Relaxed structures from a DFT study of one NO molecule in amorphous Si4O5N2

They can include metastable forms, forms that only their symmetry keeps from distorting, and reference structures, such as a clean host or a free molecule. Many lattices were held, and may come from another functional. Learned potentials proposed many of the starting structures, and made any amorphous part.

A cell of the film with one added NO (21 N, 51 O and 40 Si atoms, net moment 1 μB), relaxed in r2SCAN+rVV10:
112
Lattice="11.5754 -0.0399 0.2041 -0.0436 11.2367 -0.0769 0.205 -0.0752 11.602" pbc="T T T"
N 1.145 5.137 0.271
O 4.805 6.027 0.336
Si 11.483 6.284 0.256
O 3.185 8.762 0.273
O 0.661 7.753 0.381
O 8.952 7.995 0.438
O 8.933 1.236 0.529
Si 10.396 0.539 0.692
O 6.297 0.984 0.996
N 7.951 3.91 1.199
Si 1.973 8.296 1.225
O 6.074 8.761 1.371
N 10.297 5.971 1.532
Si 2.422 0.087 1.765
O 6.99 4.155 1.811
Si 4.158 6.006 1.829
Si 1.824 5.39 1.899
Si 9.467 7.478 1.888
O 11.113 3.134 2.016
N 2.66 6.895 1.957
N 1.492 9.803 2.001
O 3.959 11.073 2.03
N 3.266 4.469 2.171
N 10.983 0.368 2.309
Si 5.309 0.805 2.281
N 1.915 1.645 2.44
O 10.495 8.682 2.409
Si 10.699 4.637 2.599
Si 0.186 1.886 2.668
O 4.662 2.229 2.721
Si 6.426 7.847 2.665
Si 11.448 9.979 2.733
O 5.354 6.61 2.753
N 8.098 7.317 2.897
Si 3.185 2.885 2.952
N 0.61 5.291 3.1
O 6.193 0.11 3.423
O 9.653 4.298 3.82
N 6.504 8.734 4.156
O 11.551 10.089 4.349
N 11.425 2.336 4.511
Si 8.047 8.008 4.488
N 2.744 3.073 4.606
O 9.094 9.214 4.625
Si 6.235 10.344 4.609
Si 0.547 5.829 4.729
O 8.667 1.974 4.798
Si 9.865 3.073 4.884
Si 1.125 2.998 5.263
O 10.626 6.484 5.289
Si 10.323 9.938 5.362
N 1.357 7.118 5.512
O 4.949 10.427 5.581
O 7.381 11.012 5.555
O 0.701 4.52 5.669
O 8.101 6.976 5.725
O 9.985 0.119 6.042
Si 8.544 0.853 5.995
O 4.557 1.701 6.113
Si 3.316 2.715 6.201
O 9.833 3.558 6.443
Si 11.336 7.485 6.389
O 10.713 8.948 6.552
N 1.697 2.281 6.721
Si 4.816 0.288 6.831
Si 1.879 7.205 7.146
O 2.604 8.632 7.2
O 3.797 3.85 7.257
Si 7.993 6.653 7.3
N 8.421 1.546 7.551
O 7.19 5.272 7.558
O 3.453 11.077 7.551
O 2.809 6.103 7.788
N 0.274 7.242 7.806
O 6.01 0.398 7.921
Si 9.557 2.815 7.88
O 7.112 7.861 7.89
O 9.39 6.569 8.117
Si 3.432 9.585 8.145
Si 1.029 2.436 8.296
O 4.957 9.081 8.327
Si 2.996 4.643 8.421
Si 7.023 1.477 8.544
O 10.976 2.313 8.451
O 6.322 2.94 8.456
Si 7.217 4.239 8.811
Si 5.89 7.928 8.918
O 8.784 3.769 8.96
N 1.546 3.911 9.037
Si 10.554 7.188 9.109
O 1.626 1.22 9.223
O 5.021 6.604 9.176
O 2.792 9.637 9.602
O 9.869 8.58 9.668
N 3.675 4.654 10.01
O 7.377 1.238 10.106
O 6.569 4.84 10.169
Si 5.082 5.507 10.388
O 10.991 6.283 10.4
O 6.52 8.099 10.398
Si 2.177 4.097 10.678
Si 1.702 1.256 10.841
Si 3.521 10.021 10.981
O 5.144 10.23 10.999
Si 9.334 9.211 11.076
O 2.369 2.646 11.345
N 7.871 10.138 11.259
Si 7.723 0.597 11.548
O 11.715 1.286 11.483
Si 6.404 9.285 11.467
N 2.637 0.084 11.637
O 10.503 10.205 11.593

A cell of the film with one added NO (21 N, 51 O and 40 Si atoms, net moment 1 μB), relaxed in r2SCAN+rVV10:
112
Lattice="11.5754 -0.0399 0.2041 -0.0436 11.2367 -0.0769 0.205 -0.0752 11.602" pbc="T T T"
N 1.148 5.136 0.27
O 4.806 6.033 0.33
Si 11.484 6.28 0.255
O 3.186 8.762 0.271
O 0.662 7.749 0.381
O 8.954 7.994 0.436
O 8.935 1.242 0.52
Si 10.396 0.541 0.688
O 6.3 0.981 0.997
Si 1.975 8.294 1.223
O 7.836 3.971 1.278
O 6.078 8.765 1.369
N 10.297 5.966 1.531
Si 2.422 0.085 1.763
Si 4.163 6.003 1.826
N 6.897 4.149 1.945
Si 1.828 5.39 1.897
Si 9.468 7.475 1.885
O 11.113 3.135 2.014
N 2.664 6.893 1.955
N 1.491 9.801 1.998
O 3.959 11.069 2.029
N 3.269 4.468 2.168
N 10.981 0.368 2.306
Si 5.309 0.799 2.28
N 1.915 1.643 2.438
O 10.495 8.68 2.407
Si 10.707 4.639 2.6
Si 0.186 1.885 2.666
O 4.662 2.223 2.718
Si 6.428 7.85 2.663
Si 11.447 9.978 2.729
O 5.355 6.615 2.75
Si 3.186 2.883 2.949
N 8.098 7.314 2.894
N 0.616 5.291 3.101
O 6.193 0.107 3.424
O 9.654 4.298 3.815
N 6.507 8.733 4.155
O 11.551 10.089 4.345
N 11.425 2.336 4.508
Si 8.049 8.006 4.486
N 2.745 3.072 4.603
O 9.096 9.212 4.623
Si 6.237 10.343 4.61
Si 0.551 5.828 4.729
O 8.668 1.973 4.798
Si 9.865 3.073 4.882
Si 1.126 2.996 5.261
O 10.63 6.483 5.288
Si 10.325 9.937 5.36
N 1.36 7.117 5.511
O 4.95 10.425 5.582
O 7.383 11.011 5.555
O 0.703 4.518 5.668
O 8.103 6.974 5.723
O 9.986 0.118 6.04
Si 8.546 0.852 5.995
O 4.559 1.701 6.111
Si 3.317 2.714 6.199
O 9.834 3.558 6.441
Si 11.339 7.485 6.388
O 10.717 8.948 6.55
N 1.698 2.279 6.719
Si 4.817 0.288 6.83
Si 1.882 7.205 7.145
O 2.606 8.632 7.198
O 3.798 3.851 7.253
Si 7.995 6.653 7.298
N 8.424 1.544 7.551
O 7.192 5.273 7.557
O 3.455 11.078 7.551
O 2.812 6.104 7.788
N 0.277 7.242 7.805
O 6.011 0.398 7.919
Si 9.559 2.814 7.878
O 7.116 7.863 7.888
O 9.393 6.568 8.115
Si 3.434 9.585 8.143
Si 1.031 2.435 8.294
O 4.959 9.081 8.325
O 10.978 2.313 8.449
O 6.324 2.94 8.449
Si 2.998 4.642 8.419
Si 7.024 1.477 8.542
Si 7.219 4.239 8.809
Si 5.894 7.928 8.915
O 8.786 3.768 8.959
N 1.549 3.91 9.036
Si 10.556 7.187 9.108
O 1.628 1.219 9.222
O 5.026 6.603 9.171
O 2.794 9.636 9.601
O 9.872 8.579 9.666
N 3.677 4.654 10.008
O 7.373 1.242 10.106
O 6.57 4.837 10.168
Si 5.085 5.507 10.385
O 10.993 6.282 10.399
O 6.522 8.1 10.396
Si 2.18 4.096 10.676
Si 1.705 1.256 10.84
Si 3.522 10.02 10.979
O 5.146 10.231 10.997
Si 9.336 9.211 11.074
O 2.374 2.645 11.342
N 7.873 10.139 11.255
Si 7.725 0.598 11.546
O 11.718 1.287 11.483
Si 6.406 9.286 11.463
N 2.639 0.083 11.635
O 10.504 10.206 11.591

A cell of the film with one added NO (21 N, 51 O and 40 Si atoms, net moment 1 μB), relaxed in r2SCAN+rVV10:
112
Lattice="11.5754 -0.0399 0.2041 -0.0436 11.2367 -0.0769 0.205 -0.0752 11.602" pbc="T T T"
N 1.151 5.134 0.266
O 4.809 6.019 0.329
Si 11.485 6.276 0.251
O 3.185 8.758 0.264
O 0.66 7.746 0.379
O 8.955 7.992 0.434
O 8.936 1.245 0.513
Si 10.396 0.54 0.682
O 6.298 0.977 0.989
Si 1.974 8.294 1.218
O 6.077 8.759 1.366
N 10.296 5.958 1.524
Si 2.425 0.085 1.758
Si 4.159 6.006 1.821
Si 1.829 5.389 1.894
Si 9.468 7.47 1.882
O 11.117 3.133 2.007
N 2.663 6.895 1.951
N 1.492 9.801 1.993
O 3.962 11.075 2.025
N 3.27 4.469 2.166
N 10.982 0.366 2.3
Si 5.313 0.805 2.276
N 1.916 1.643 2.43
O 10.498 8.674 2.404
Si 10.71 4.636 2.596
Si 0.188 1.882 2.66
O 4.667 2.232 2.712
O 5.364 6.601 2.74
Si 6.433 7.844 2.657
Si 11.447 9.976 2.724
Si 3.188 2.883 2.945
N 8.101 7.311 2.893
N 0.617 5.289 3.098
O 6.195 0.109 3.419
O 9.649 4.287 3.8
N 6.506 8.73 4.149
O 11.553 10.086 4.34
N 11.424 2.332 4.502
Si 8.049 8.004 4.484
N 2.739 3.062 4.596
O 9.099 9.208 4.62
Si 6.238 10.34 4.603
Si 0.553 5.821 4.728
O 8.676 1.954 4.789
O 6.554 4.158 4.75
Si 9.862 3.066 4.872
N 5.62 4.8 5.016
Si 1.124 2.988 5.257
O 10.631 6.474 5.288
Si 10.329 9.93 5.357
N 1.363 7.11 5.509
O 4.951 10.425 5.574
O 7.385 11.001 5.552
O 0.703 4.51 5.665
O 8.104 6.973 5.722
O 9.991 0.107 6.045
Si 8.55 0.841 5.99
O 4.562 1.702 6.102
Si 3.319 2.715 6.189
O 9.827 3.556 6.429
Si 11.342 7.476 6.388
O 10.721 8.939 6.545
N 1.703 2.276 6.714
Si 4.818 0.288 6.822
Si 1.889 7.202 7.14
O 2.61 8.631 7.19
O 3.802 3.845 7.25
Si 8.001 6.657 7.298
N 8.426 1.54 7.544
O 3.459 11.076 7.545
O 7.2 5.278 7.568
O 2.821 6.103 7.785
N 0.285 7.239 7.804
O 6.012 0.398 7.911
Si 9.561 2.811 7.869
O 7.126 7.868 7.889
O 9.403 6.57 8.108
Si 3.438 9.582 8.136
Si 1.035 2.433 8.288
O 4.961 9.074 8.322
O 10.982 2.312 8.436
O 6.331 2.941 8.436
Si 3.002 4.641 8.415
Si 7.027 1.475 8.534
Si 7.227 4.235 8.81
Si 5.899 7.924 8.913
O 8.793 3.763 8.953
N 1.551 3.909 9.03
Si 10.563 7.187 9.105
O 1.629 1.217 9.217
O 5.04 6.592 9.168
O 2.795 9.634 9.593
O 9.876 8.577 9.665
N 3.681 4.651 10.003
O 7.373 1.24 10.099
O 6.576 4.822 10.173
Si 5.091 5.498 10.382
O 10.995 6.278 10.395
O 6.522 8.098 10.396
Si 2.182 4.093 10.671
Si 1.706 1.254 10.835
Si 3.522 10.018 10.973
O 5.146 10.227 10.993
Si 9.337 9.209 11.071
O 2.375 2.643 11.338
N 7.874 10.138 11.253
Si 7.725 0.598 11.542
O 11.719 1.286 11.477
Si 6.407 9.285 11.462
N 2.64 0.08 11.629
O 10.504 10.205 11.587

A cell of the film with one added NO (21 N, 51 O and 40 Si atoms, net moment 1 μB), relaxed in r2SCAN+rVV10:
112
Lattice="11.5754 -0.0399 0.2041 -0.0436 11.2367 -0.0769 0.205 -0.0752 11.602" pbc="T T T"
N 1.15 5.137 0.274
O 4.815 6.019 0.337
Si 11.485 6.28 0.255
O 3.186 8.762 0.269
O 0.662 7.749 0.384
O 8.955 7.994 0.437
O 8.935 1.248 0.518
Si 10.394 0.543 0.687
O 6.296 0.978 0.993
Si 1.975 8.296 1.223
O 6.076 8.761 1.369
N 10.296 5.961 1.528
Si 2.423 0.087 1.764
Si 4.162 6.007 1.828
Si 1.831 5.393 1.9
Si 9.468 7.472 1.885
O 11.119 3.137 2.014
N 2.667 6.898 1.955
N 1.491 9.803 1.997
O 3.96 11.071 2.029
N 3.271 4.471 2.174
N 10.98 0.369 2.305
Si 5.309 0.805 2.278
N 1.914 1.644 2.438
O 10.496 8.677 2.407
Si 10.715 4.641 2.6
Si 0.186 1.885 2.666
O 4.66 2.228 2.715
Si 6.432 7.848 2.661
Si 11.446 9.978 2.727
O 5.362 6.607 2.752
N 8.1 7.316 2.897
Si 3.185 2.884 2.952
N 0.62 5.297 3.102
O 6.192 0.113 3.424
O 9.662 4.297 3.811
N 6.633 4.295 4.239
N 6.507 8.734 4.153
O 11.553 10.089 4.343
N 11.421 2.333 4.509
Si 8.05 8.008 4.487
N 2.737 3.068 4.604
O 9.098 9.211 4.628
Si 6.236 10.344 4.607
Si 0.551 5.828 4.732
O 8.661 1.977 4.798
Si 9.863 3.076 4.88
O 5.715 4.313 4.958
Si 1.121 2.992 5.263
O 10.631 6.488 5.291
Si 10.329 9.939 5.36
N 1.364 7.114 5.514
O 4.95 10.425 5.58
O 7.383 11.011 5.552
O 0.697 4.516 5.668
O 8.099 6.974 5.723
O 9.988 0.121 6.034
Si 8.546 0.852 5.992
O 4.556 1.7 6.109
Si 3.316 2.716 6.198
O 9.829 3.559 6.44
Si 11.344 7.488 6.391
O 10.725 8.954 6.551
N 1.697 2.279 6.721
Si 4.816 0.287 6.828
Si 1.885 7.203 7.148
O 2.611 8.63 7.198
O 3.795 3.844 7.262
Si 7.998 6.655 7.3
N 8.424 1.542 7.55
O 7.197 5.276 7.562
O 3.456 11.076 7.551
O 2.815 6.102 7.792
N 0.281 7.245 7.807
O 6.012 0.397 7.916
Si 9.559 2.813 7.877
O 7.119 7.864 7.89
O 9.398 6.572 8.113
Si 3.436 9.583 8.144
Si 1.031 2.436 8.296
O 4.96 9.078 8.328
O 10.978 2.313 8.447
O 6.326 2.939 8.441
Si 2.997 4.641 8.424
Si 7.024 1.475 8.539
Si 7.22 4.236 8.808
Si 5.896 7.926 8.919
O 8.787 3.766 8.958
N 1.547 3.91 9.04
Si 10.559 7.19 9.109
O 1.629 1.22 9.223
O 5.033 6.599 9.177
O 2.793 9.637 9.6
O 9.873 8.581 9.668
N 3.677 4.654 10.012
O 7.372 1.24 10.104
O 6.572 4.827 10.171
Si 5.089 5.5 10.388
O 10.995 6.283 10.399
O 6.526 8.101 10.398
Si 2.18 4.096 10.68
Si 1.705 1.256 10.841
Si 3.522 10.021 10.979
O 5.146 10.229 10.996
Si 9.336 9.211 11.075
O 2.373 2.645 11.346
N 7.874 10.141 11.258
Si 7.724 0.601 11.547
O 11.717 1.288 11.482
Si 6.407 9.288 11.465
N 2.64 0.084 11.635
O 10.503 10.207 11.592

A cell of the film with one added NO (21 N, 51 O and 40 Si atoms, net moment 1 μB), relaxed in r2SCAN+rVV10:
112
Lattice="11.5754 -0.0399 0.2041 -0.0436 11.2367 -0.0769 0.205 -0.0752 11.602" pbc="T T T"
N 1.146 5.136 0.277
O 4.81 6.016 0.334
Si 11.482 6.28 0.258
O 3.186 8.762 0.271
O 0.661 7.748 0.385
O 8.952 7.996 0.44
O 8.932 1.246 0.524
Si 10.392 0.542 0.692
O 6.295 0.98 0.994
Si 1.974 8.296 1.225
O 6.075 8.771 1.369
N 10.294 5.963 1.532
Si 2.423 0.087 1.768
Si 4.159 6.006 1.826
Si 1.828 5.391 1.904
Si 9.467 7.475 1.887
O 11.116 3.137 2.017
N 2.664 6.896 1.957
N 1.493 9.802 2.002
O 3.96 11.076 2.033
N 3.268 4.47 2.174
N 10.981 0.368 2.308
Si 5.311 0.808 2.281
N 1.914 1.645 2.44
O 10.498 8.677 2.409
Si 10.709 4.641 2.605
Si 0.186 1.885 2.668
O 4.665 2.234 2.718
O 5.363 6.613 2.74
Si 6.433 7.854 2.657
Si 11.448 9.978 2.731
N 8.099 7.322 2.898
Si 3.187 2.885 2.954
N 0.616 5.293 3.107
O 6.194 0.115 3.425
O 9.648 4.292 3.81
N 6.502 8.738 4.152
O 11.553 10.088 4.348
N 11.423 2.335 4.51
Si 8.047 8.016 4.487
N 2.741 3.059 4.607
O 9.093 9.223 4.615
Si 6.233 10.348 4.608
Si 0.554 5.825 4.737
O 8.665 1.97 4.799
Si 9.862 3.07 4.88
Si 1.124 2.99 5.266
N 4.714 5.726 5.286
O 10.628 6.473 5.291
Si 10.323 9.939 5.359
N 1.355 7.117 5.521
O 4.945 10.436 5.579
O 7.381 11.009 5.558
O 0.708 4.514 5.673
O 8.106 6.989 5.728
O 4.91 6.691 5.911
O 9.987 0.119 6.041
Si 8.544 0.85 5.995
O 4.563 1.714 6.132
Si 3.315 2.72 6.204
O 9.832 3.557 6.439
Si 11.329 7.48 6.391
O 10.703 8.942 6.546
N 1.699 2.278 6.726
Si 4.818 0.291 6.835
Si 1.869 7.214 7.156
O 2.584 8.646 7.202
O 3.782 3.874 7.25
Si 7.99 6.659 7.301
N 8.423 1.542 7.551
O 7.188 5.276 7.555
O 3.455 11.081 7.555
O 2.788 6.119 7.827
N 0.264 7.246 7.809
O 6.014 0.392 7.924
Si 9.558 2.813 7.876
O 7.12 7.87 7.9
O 9.386 6.565 8.121
Si 3.427 9.587 8.145
Si 1.028 2.432 8.3
O 4.947 9.07 8.322
O 10.976 2.31 8.449
O 6.323 2.939 8.44
Si 2.983 4.648 8.431
Si 7.024 1.476 8.542
Si 7.217 4.237 8.803
Si 5.887 7.924 8.916
O 8.784 3.769 8.953
N 1.541 3.907 9.046
Si 10.547 7.187 9.113
O 1.626 1.217 9.227
O 5.031 6.59 9.168
O 2.789 9.64 9.603
O 9.864 8.58 9.67
N 3.674 4.65 10.014
O 7.374 1.247 10.107
O 6.57 4.826 10.168
Si 5.086 5.497 10.386
O 10.989 6.283 10.403
O 6.506 8.101 10.4
Si 2.177 4.093 10.685
Si 1.701 1.255 10.845
Si 3.519 10.022 10.981
O 5.141 10.237 10.996
Si 9.331 9.213 11.077
N 7.869 10.142 11.253
O 2.37 2.642 11.351
Si 7.723 0.602 11.548
O 11.713 1.288 11.485
Si 6.4 9.292 11.462
N 2.635 0.083 11.64
O 10.499 10.207 11.594

A cell of the film with one added NO (21 N, 51 O and 40 Si atoms, net moment 1 μB), relaxed in r2SCAN+rVV10:
112
Lattice="11.5754 -0.0399 0.2041 -0.0436 11.2367 -0.0769 0.205 -0.0752 11.602" pbc="T T T"
N 2.43 0.211 0.063
N 1.129 5.182 0.304
Si 11.461 6.317 0.288
O 3.164 8.802 0.282
O 4.806 6.053 0.367
O 0.64 7.788 0.403
O 8.931 1.266 0.549
O 8.911 8.011 0.487
Si 10.386 0.552 0.72
O 6.284 1.026 1.01
Si 1.958 8.333 1.239
O 6.04 8.791 1.399
N 10.275 5.993 1.561
Si 2.414 0.124 1.793
Si 1.812 5.432 1.927
Si 4.144 6.043 1.854
Si 9.442 7.498 1.929
O 11.111 3.167 2.038
N 2.649 6.936 1.975
N 1.48 9.838 2.02
O 3.952 11.113 2.059
N 3.252 4.509 2.198
N 10.976 0.398 2.339
Si 5.302 0.848 2.298
O 10.487 8.694 2.441
N 1.907 1.68 2.47
Si 10.699 4.67 2.625
Si 0.178 1.917 2.695
O 4.655 2.274 2.736
Si 6.4 7.88 2.694
O 5.336 6.636 2.787
Si 11.436 10 2.757
N 8.068 7.348 2.934
Si 3.177 2.923 2.977
N 0.602 5.33 3.131
O 6.191 0.156 3.439
O 9.636 4.321 3.825
N 6.468 8.776 4.183
O 11.54 10.093 4.376
N 11.42 2.376 4.536
Si 8.015 8.06 4.512
N 2.743 3.108 4.632
O 9.052 9.279 4.599
Si 6.216 10.393 4.628
O 8.656 2.012 4.817
Si 0.532 5.862 4.761
Si 9.855 3.108 4.901
Si 1.123 3.033 5.289
O 10.595 6.476 5.322
Si 10.288 9.962 5.363
N 1.312 7.166 5.548
O 4.925 10.501 5.594
O 7.363 11.053 5.581
O 0.709 4.556 5.699
O 8.087 7.041 5.758
O 9.975 0.153 6.033
Si 8.534 0.89 6.011
O 4.566 1.779 6.175
Si 3.314 2.783 6.236
Si 11.279 7.498 6.419
O 9.828 3.603 6.456
O 10.605 8.939 6.547
N 1.698 2.335 6.753
Si 4.812 0.347 6.861
Si 1.837 7.279 7.178
O 2.543 8.716 7.217
O 3.771 3.948 7.271
Si 7.966 6.693 7.326
N 8.418 1.593 7.563
O 7.162 5.311 7.574
O 3.449 11.137 7.58
O 2.782 6.2 7.844
N 0.231 7.299 7.84
O 6.014 0.425 7.946
Si 9.551 2.863 7.894
O 7.096 7.904 7.925
O 9.365 6.583 8.14
Si 3.404 9.642 8.162
Si 1.033 2.518 8.324
O 4.918 9.101 8.334
O 10.977 2.377 8.472
O 6.315 2.968 8.475
Si 2.978 4.728 8.451
Si 7.027 1.508 8.564
O 11.571 10.577 8.607
Si 7.201 4.274 8.825
N 10.463 10.883 8.798
Si 5.864 7.966 8.942
O 8.773 3.814 8.971
N 1.526 3.996 9.065
Si 10.516 7.199 9.146
O 5.018 6.628 9.198
O 1.663 1.326 9.256
O 2.773 9.697 9.623
O 9.805 8.566 9.726
N 3.663 4.701 10.04
O 7.383 1.269 10.125
O 6.561 4.865 10.191
Si 5.079 5.539 10.417
O 10.969 6.297 10.431
O 6.484 8.144 10.425
Si 2.162 4.151 10.707
Si 1.699 1.309 10.874
Si 3.505 10.069 11.002
O 5.127 10.277 11.024
Si 9.3 9.229 11.132
N 7.849 10.169 11.301
O 2.336 2.706 11.392
O 11.703 1.281 11.489
Si 6.377 9.324 11.499
Si 7.717 0.631 11.573
O 10.481 10.197 11.672

A cell of the film with one added NO (21 N, 51 O and 40 Si atoms, net moment 1 μB), relaxed in r2SCAN+rVV10:
112
Lattice="11.6314 -0.2561 0.1706 -0.2457 10.8403 -0.216 0.1691 -0.2202 11.2723" pbc="T T T"
Si 8.274 3.298 0.132
O 3.537 6.252 0.176
O 6.773 9.879 0.199
N 11.209 9.045 0.427
N 8.312 8.068 0.64
O 5.248 1.024 0.844
O 2.015 8.148 0.838
O 7.941 4.709 0.9
O 10.851 0.732 0.992
O 5.428 4.896 1.023
N 2.619 1.908 1.251
O 8.95 2.37 1.283
Si 9.825 8.458 1.311
Si 3.001 7.041 1.493
Si 0.606 8.647 1.479
Si 7.582 9.436 1.573
O 0.083 3.091 1.83
Si 4.086 1.37 1.927
Si 6.753 4.988 1.942
Si 10.366 1.894 1.97
N 10.846 7.403 2.204
N 9.074 9.698 2.344
Si 1.537 2.606 2.428
O 4.265 7.543 2.409
O 2.05 6.283 2.538
O 6.679 6.448 2.638
O 6.437 9.666 2.68
O 4.533 2.62 2.842
N 1.054 9.542 2.83
O 3.757 0.114 2.944
O 6.805 3.879 3.111
O 2.026 3.88 3.321
Si 5.338 6.9 3.447
N 1.393 1.363 3.594
N 10.165 1.369 3.58
Si 2.326 -0.085 3.696
O 6.604 1.351 3.654
O 11.429 5.158 3.686
Si 1.424 5.321 3.667
Si 10.659 6.597 3.693
Si 5.844 2.759 3.755
Si 9.599 -0.237 3.985
Si 6.712 -0.167 4.158
O 4.674 5.601 4.208
O 9.115 6.361 4.178
Si 0.326 9.397 4.405
Si 11.545 1.109 4.624
O 5.886 7.861 4.615
N 10.736 10.314 4.76
N 7.955 10.552 4.779
N 11.509 7.542 4.881
O 5.222 10.309 4.892
N 1.802 10.101 5.113
O 1.7 5.855 5.204
N 5.414 3.199 5.357
Si 5.378 4.937 5.53
O 6.869 5.555 5.535
Si 8.448 5.807 5.562
O 0.122 2.322 5.733
Si 5.274 8.89 5.678
O 9.111 4.368 5.869
Si 0.753 6.976 5.934
O 3.787 8.456 6.013
O 9.09 1.871 6.385
Si 8.194 0.548 6.503
Si 2.487 9.307 6.471
O 6.726 1.187 6.701
Si 5.417 2.128 6.714
O 8.767 6.823 6.787
O 1.471 8.1 6.838
O 4.619 5.376 6.892
O 6.138 9.017 7.015
O 4.235 1.058 7.053
Si 9.067 3.327 7.088
O 11.293 6.104 7.114
Si 11.544 1.996 7.507
N 8.307 10.471 7.706
O 11.14 0.429 7.827
Si 10.036 6.902 7.798
O 2.879 10.019 7.902
N 10.485 3.271 7.986
O 10.295 8.504 8.012
O 1.308 2.66 8.059
N 5.347 3.09 8.087
O 7.883 3.737 8.146
Si 9.923 10.105 8.245
Si 4.515 4.58 8.312
Si 6.847 9.719 8.293
Si 4.23 0.307 8.532
O 2.964 4.594 8.727
O 9.814 5.872 9.071
N 3.659 7.494 9.113
N 5.874 -0.075 9.204
Si 6.6 3.531 9.15
Si 1.645 3.793 9.183
O 7.386 8.474 9.214
Si 10.489 4.375 9.306
O 2.512 7.535 9.29
O 0.427 4.815 9.502
N 5.621 4.939 9.595
O 10.149 10.299 9.835
N 3.955 1.235 9.968
O 9.625 3.577 10.425
O 1.397 0.337 10.492
Si 5.673 1.102 10.524
N 6.987 2.439 10.474
O 1.882 2.978 10.536
Si 2.495 1.515 10.844
Si 7.236 8.163 10.782
Si 11.333 10.349 10.949
Si 5.255 5.696 11.067
O 6.056 7.109 11.08

A cell of the film with one added NO (21 N, 51 O and 40 Si atoms, net moment 1 μB), relaxed in r2SCAN+rVV10:
112
Lattice="11.6314 -0.2561 0.1706 -0.2457 10.8403 -0.216 0.1691 -0.2202 11.2723" pbc="T T T"
Si 8.274 3.297 0.132
O 3.533 6.241 0.182
O 6.775 9.88 0.197
N 11.209 9.042 0.427
N 8.31 8.067 0.64
O 5.25 1.024 0.843
O 2.015 8.143 0.835
O 7.947 4.71 0.902
O 10.853 0.729 0.991
O 5.434 4.897 1.017
N 2.62 1.904 1.25
O 8.951 2.367 1.281
Si 9.824 8.455 1.311
Si 3.001 7.037 1.495
Si 0.606 8.645 1.479
Si 7.582 9.437 1.571
O 0.085 3.089 1.83
Si 4.088 1.368 1.927
Si 6.756 4.99 1.94
Si 10.367 1.892 1.969
N 10.846 7.402 2.207
N 9.074 9.696 2.344
Si 1.538 2.603 2.427
O 4.265 7.543 2.408
O 2.048 6.287 2.544
O 6.68 6.449 2.635
O 6.438 9.67 2.678
O 4.534 2.62 2.842
N 1.058 9.539 2.83
O 3.76 0.113 2.945
O 6.805 3.882 3.11
O 2.027 3.879 3.318
Si 5.34 6.903 3.445
N 1.395 1.361 3.595
N 10.167 1.367 3.579
Si 2.329 -0.088 3.697
O 6.607 1.354 3.654
O 11.429 5.156 3.688
Si 1.424 5.318 3.669
Si 10.662 6.596 3.696
Si 5.845 2.761 3.754
Si 9.601 -0.239 3.984
Si 6.715 -0.164 4.157
O 4.677 5.604 4.207
O 9.117 6.364 4.181
Si 0.329 9.394 4.405
Si 11.547 1.107 4.624
O 5.894 7.863 4.611
N 10.738 10.311 4.758
N 7.957 10.553 4.778
N 11.516 7.539 4.884
O 5.226 10.311 4.893
N 1.803 10.097 5.115
O 1.701 5.848 5.207
N 5.416 3.201 5.356
Si 5.379 4.939 5.53
O 6.87 5.558 5.538
Si 8.449 5.809 5.564
O 0.122 2.32 5.732
Si 5.279 8.89 5.674
O 9.111 4.369 5.869
Si 0.758 6.97 5.938
O 3.791 8.453 5.998
O 9.091 1.873 6.385
Si 8.196 0.549 6.502
Si 2.495 9.301 6.468
O 6.728 1.188 6.701
Si 5.42 2.129 6.712
O 8.77 6.824 6.79
O 1.485 8.089 6.846
O 4.617 5.375 6.891
O 6.136 9.017 7.016
O 4.236 1.06 7.051
Si 9.067 3.329 7.088
O 11.297 6.103 7.118
Si 11.545 1.997 7.507
N 8.309 10.47 7.704
O 11.14 0.43 7.827
Si 10.039 6.902 7.8
O 2.889 10.016 7.896
N 10.485 3.272 7.985
O 10.299 8.505 8.011
O 1.309 2.662 8.059
N 5.348 3.09 8.087
O 7.883 3.741 8.146
Si 9.925 10.105 8.244
Si 4.512 4.576 8.308
Si 6.849 9.719 8.291
Si 4.234 0.307 8.529
O 2.963 4.598 8.725
Si 6.599 3.536 9.15
O 9.816 5.872 9.073
O 3.579 7.517 9.104
N 5.877 -0.075 9.203
Si 1.645 3.794 9.184
O 7.387 8.474 9.213
Si 10.49 4.374 9.307
N 2.435 7.561 9.335
O 0.426 4.811 9.508
N 5.614 4.946 9.59
O 10.15 10.297 9.834
N 3.957 1.233 9.966
O 9.623 3.575 10.423
O 1.397 0.336 10.492
Si 5.674 1.103 10.523
N 6.985 2.443 10.473
O 1.887 2.978 10.535
Si 2.497 1.513 10.843
Si 7.235 8.162 10.782
Si 11.335 10.347 10.948
Si 5.25 5.698 11.066
O 6.049 7.113 11.075
